Relaxed surfaces of Mg2Ni2H5 (P4/mmm)

Miller indices refer to the conventional cell with roughly a = 3.2 Å, c = 6.8 Å. A slab's termination, or an adsorbate's site, needn't be the most stable one. Unless it was free, the lattice is the bulk crystal's, which may come from another functional.

A (102) slab (50 H, 20 Mg and 20 Ni atoms), relaxed in PBEsol:
90
Lattice="3.2443 0 0 0 18.6354 0 0 0 25.9619" pbc="T T F"
H 1.622 10.721 7.43
H 1.622 17.449 7.374
H 1.622 1.375 7.475
H 0 4.744 7.888
H 0 14.086 7.923
H 0 9.121 8.06
Mg 0 16.446 8.157
Mg 0 2.33 8.335
Mg 0 7.054 8.305
Mg 0 11.686 8.267
Ni 1.622 0.081 8.425
Ni 1.622 9.469 8.423
H 0 0.118 8.513
Ni 1.622 4.789 8.479
Ni 1.622 14.104 8.522
H 1.622 12.684 9.232
H 1.622 3.444 9.346
H 1.622 15.498 9.281
H 1.622 5.98 9.514
H 1.622 8.418 9.625
H 1.622 17.78 9.739
H 0 2.333 10.593
Mg 0 4.785 10.64
Mg 0 9.482 10.607
H 0 11.679 10.579
Ni 1.622 11.795 10.621
Mg 0 14.135 10.601
Mg 0 0.138 10.683
Ni 1.622 2.508 10.706
Ni 1.622 7.131 10.676
Ni 1.622 16.397 10.658
H 0 7.301 10.784
H 0 16.585 10.818
H 1.622 1.234 11.743
H 1.622 10.55 11.699
H 1.622 12.911 11.823
H 1.622 3.662 11.87
H 1.622 6.143 11.97
H 1.622 15.479 11.995
H 0 9.416 12.791
H 0 0.143 12.909
Mg 0 11.847 12.946
Ni 1.622 14.134 12.911
Mg 0 2.551 13.015
Ni 1.622 4.865 12.977
Mg 0 7.199 12.981
Ni 1.622 9.534 12.985
Mg 0 16.517 12.981
Ni 1.622 0.264 13.051
H 0 14.255 13.052
H 0 4.982 13.17
H 1.622 8.255 13.991
H 1.622 17.554 13.966
H 1.622 1.487 14.139
H 1.622 10.736 14.092
H 1.622 13.164 14.219
H 1.622 3.848 14.262
H 0 16.448 15.144
H 0 7.097 15.178
Ni 1.622 2.603 15.34
Ni 1.622 7.267 15.286
Mg 0 9.613 15.322
Ni 1.622 11.89 15.255
Mg 0 14.26 15.279
Ni 1.622 16.636 15.304
Mg 0 0.263 15.361
H 0 2.719 15.382
Mg 0 4.916 15.355
H 0 12.065 15.369
H 1.622 15.253 16.223
H 1.622 5.98 16.337
H 1.622 8.418 16.448
H 1.622 10.954 16.616
H 1.622 1.714 16.73
H 1.622 17.535 16.681
Ni 1.622 0.294 17.44
H 0 14.28 17.449
Ni 1.622 4.929 17.539
Ni 1.622 9.609 17.483
Ni 1.622 14.317 17.537
Mg 0 12.068 17.627
Mg 0 2.712 17.695
Mg 0 7.344 17.657
Mg 0 16.587 17.805
H 0 5.277 17.901
H 0 0.312 18.039
H 0 9.654 18.074
H 1.622 3.677 18.532
H 1.622 13.023 18.487
H 1.622 15.585 18.587

A (102) slab (25 H, 10 Mg and 10 Ni atoms), relaxed in PBEsol with the first 13 atoms held:
45
Lattice="3.2443 0 0 0 9.3177 0 0 0 25.8261" pbc="T T F"
H 0 7.269 10.788
H 1.622 1.2 11.681
H 1.622 3.67 11.817
H 1.622 6.139 11.952
H 0 0.071 12.845
Ni 1.622 0.235 13.004
Mg 0 2.54 12.981
Ni 1.622 4.845 12.957
Mg 0 7.199 12.981
H 0 5.009 13.117
H 1.622 8.259 14.009
H 1.622 1.411 14.145
H 1.622 3.88 14.281
H 1.622 1.335 7.43
H 1.622 8.067 7.353
H 0 4.755 7.917
Mg 0 7.082 8.143
Mg 0 2.312 8.285
Ni 1.622 0.039 8.377
H 0 0.088 8.463
Ni 1.622 4.742 8.515
H 1.622 3.332 9.249
H 1.622 6.104 9.342
H 1.622 8.449 9.707
Mg 0 0.137 10.636
H 0 2.328 10.574
Mg 0 4.814 10.604
Ni 1.622 2.506 10.675
Ni 1.622 7.102 10.657
H 0 7.099 15.171
Mg 0 0.282 15.337
Ni 1.622 2.589 15.305
Mg 0 4.916 15.328
Ni 1.622 7.266 15.296
H 0 2.705 15.368
H 1.622 5.952 16.313
H 1.622 8.375 16.493
H 1.622 1.632 16.654
Ni 1.622 0.272 17.494
Ni 1.622 4.912 17.526
Mg 0 2.713 17.657
Mg 0 7.324 17.663
H 0 5.268 17.91
H 0 0.337 18.082
H 1.622 3.649 18.502

A (110) slab (25 H, 10 Mg and 10 Ni atoms), relaxed in PBEsol:
45
Lattice="4.5881 0 0 0 6.6872 0 0 0 25.7902" pbc="T T F"
H 3.413 1.707 7.334
H 3.413 4.98 7.334
H 0.365 0 7.724
Mg 2.332 0 8.217
Mg 2.578 3.344 8.184
Ni 4.523 1.42 8.452
Ni 4.523 5.268 8.452
H 1.246 1.918 9.248
H 1.246 4.769 9.248
H 3.509 1.883 9.604
H 3.509 4.804 9.604
Mg 0.033 3.344 10.538
Mg 4.513 0 10.634
Ni 2.223 1.635 10.587
Ni 2.223 5.052 10.587
H 2.175 0 10.693
H 1.06 1.846 11.719
H 1.06 4.841 11.719
H 3.346 1.845 11.775
H 3.346 4.842 11.775
Mg 2.233 0 12.895
H 4.529 0 12.895
Ni 4.514 1.662 12.895
Mg 2.256 3.344 12.895
Ni 4.514 5.025 12.895
H 3.346 1.845 14.015
H 3.346 4.842 14.015
H 1.06 1.846 14.071
H 1.06 4.841 14.071
H 2.175 0 15.097
Mg 4.513 0 15.156
Ni 2.223 1.635 15.204
Ni 2.223 5.052 15.204
Mg 0.033 3.344 15.252
H 3.509 1.883 16.186
H 3.509 4.804 16.186
H 1.246 1.918 16.543
H 1.246 4.769 16.543
Ni 4.523 1.42 17.338
Ni 4.523 5.268 17.338
Mg 2.332 0 17.573
Mg 2.578 3.344 17.606
H 0.365 0 18.066
H 3.413 1.707 18.456
H 3.413 4.98 18.456

A (001) slab (20 H, 8 Mg and 8 Ni atoms), relaxed in PBEsol:
36
Lattice="3.2443 0 0 0 6.4885 0 0 0 27.6944" pbc="T T F"
Mg 0 0 7.444
H 0 1.739 8.529
H 0 4.749 8.529
H 1.622 3.244 8.561
Ni 1.622 1.611 8.921
Ni 1.622 4.878 8.921
H 1.622 0 8.995
Mg 0 3.244 10.303
H 1.622 1.705 10.539
H 1.622 4.784 10.539
Mg 0 0 10.589
Ni 1.622 1.637 12.179
Ni 1.622 4.851 12.179
H 1.622 0 12.313
H 0 1.608 12.373
H 1.622 3.244 12.427
H 0 4.88 12.373
Mg 0 3.244 13.829
Mg 0 0 13.866
H 1.622 0 15.268
H 0 1.636 15.322
H 0 4.853 15.322
H 1.622 3.244 15.382
Ni 1.622 1.607 15.515
Ni 1.622 4.881 15.515
Mg 0 3.244 17.105
H 1.622 1.54 17.155
H 1.622 4.949 17.155
Mg 0 0 17.391
H 1.622 3.244 18.7
Ni 1.622 1.634 18.773
Ni 1.622 4.855 18.773
H 1.622 0 19.133
H 0 1.505 19.165
H 0 4.983 19.165
Mg 0 3.244 20.25

A (103) slab (60 H, 24 Mg and 24 Ni atoms), relaxed in PBEsol:
108
Lattice="6.4885 0 0 0 11.8087 0 0 0 25.3433" pbc="T T F"
H 0 4.483 7.095
H 1.653 7.612 7.316
Mg 6.437 2.218 7.42
H 3.271 4.439 7.473
Ni 4.998 4.313 7.849
Ni 1.456 4.181 7.911
H 1.636 10.075 7.897
H 4.884 10.067 7.906
H 1.83 2.599 8.054
Mg 0.038 6.521 8.083
Mg 3.233 6.457 8.059
H 4.663 2.721 8.205
Ni 1.643 8.624 8.573
H 3.291 8.626 8.625
H 6.473 8.64 8.618
H 3.239 1.159 8.922
Ni 4.879 8.813 8.861
Mg 0.043 10.858 8.943
Mg 3.225 10.879 8.926
H 1.658 5.316 8.991
H 4.771 5.019 9.217
H 6.474 1.274 9.281
Ni 1.64 1.515 9.366
Ni 4.823 1.487 9.386
Mg 3.224 3.682 9.725
H 1.622 7.585 9.806
H 4.881 7.552 9.799
Mg 6.477 3.836 10.003
H 4.849 0.029 10.161
H 1.631 0.069 10.209
Ni 1.633 6.061 10.442
Ni 4.863 6.054 10.433
H 0.001 6.198 10.632
H 3.25 6.21 10.633
H 4.829 2.394 10.748
H 1.649 2.355 10.767
Mg 0.027 8.366 10.915
Mg 3.227 8.361 10.907
H 0.012 10.61 11.14
H 3.228 10.587 11.139
Ni 4.866 10.61 11.272
Ni 1.62 10.691 11.377
H 1.598 4.819 11.496
H 4.895 4.816 11.52
Mg 3.243 1.068 11.649
Mg 6.483 1.073 11.656
Ni 1.634 3.301 12.108
Ni 4.856 3.3 12.134
H 1.624 9.231 12.095
H 4.868 9.189 12.071
H 0.003 3.4 12.22
H 3.243 3.471 12.252
Mg 3.246 5.656 12.648
H 4.863 11.537 12.631
Mg 0.002 5.705 12.695
H 1.618 11.633 12.712
H 6.487 7.889 13.091
H 3.247 7.961 13.124
H 4.868 2.129 13.248
Ni 1.612 8.061 13.209
Ni 4.879 8.06 13.236
H 1.624 2.172 13.272
Mg 3.239 10.288 13.687
Mg 6.487 10.293 13.694
H 1.651 6.545 13.823
H 4.842 6.542 13.847
Ni 4.864 0.67 13.966
Ni 1.622 0.75 14.071
H 3.257 0.751 14.204
H 6.472 0.774 14.204
Mg 3.271 2.995 14.429
Mg 6.471 3 14.436
H 1.585 8.967 14.595
H 4.894 9.006 14.576
H 0.006 5.151 14.71
H 3.245 5.163 14.711
Ni 1.619 5.307 14.911
Ni 4.877 5.299 14.901
H 4.876 11.291 15.135
H 1.604 11.331 15.182
Mg 3.232 7.525 15.34
H 1.637 3.809 15.545
H 4.867 3.776 15.537
Mg 6.468 7.678 15.618
Ni 4.885 9.846 15.977
Ni 1.579 9.873 15.957
H 1.527 6.342 16.126
H 3.23 10.087 16.062
Mg 3.288 0.503 16.401
Mg 6.47 0.481 16.417
H 4.903 6.045 16.352
H 6.483 10.201 16.421
Ni 1.635 2.547 16.482
H 0.046 2.735 16.718
H 3.229 2.721 16.725
Ni 4.887 2.737 16.771
H 1.418 8.64 17.138
Mg 3.282 4.84 17.26
Mg 6.477 4.904 17.284
H 5.075 8.762 17.29
H 1.64 1.294 17.438
H 4.881 1.286 17.446
Ni 4.701 7.18 17.432
Ni 1.754 7.048 17.494
H 0.027 6.922 17.87
Mg 3.193 9.143 17.923
H 4.898 3.749 18.027
H 3.244 6.877 18.249
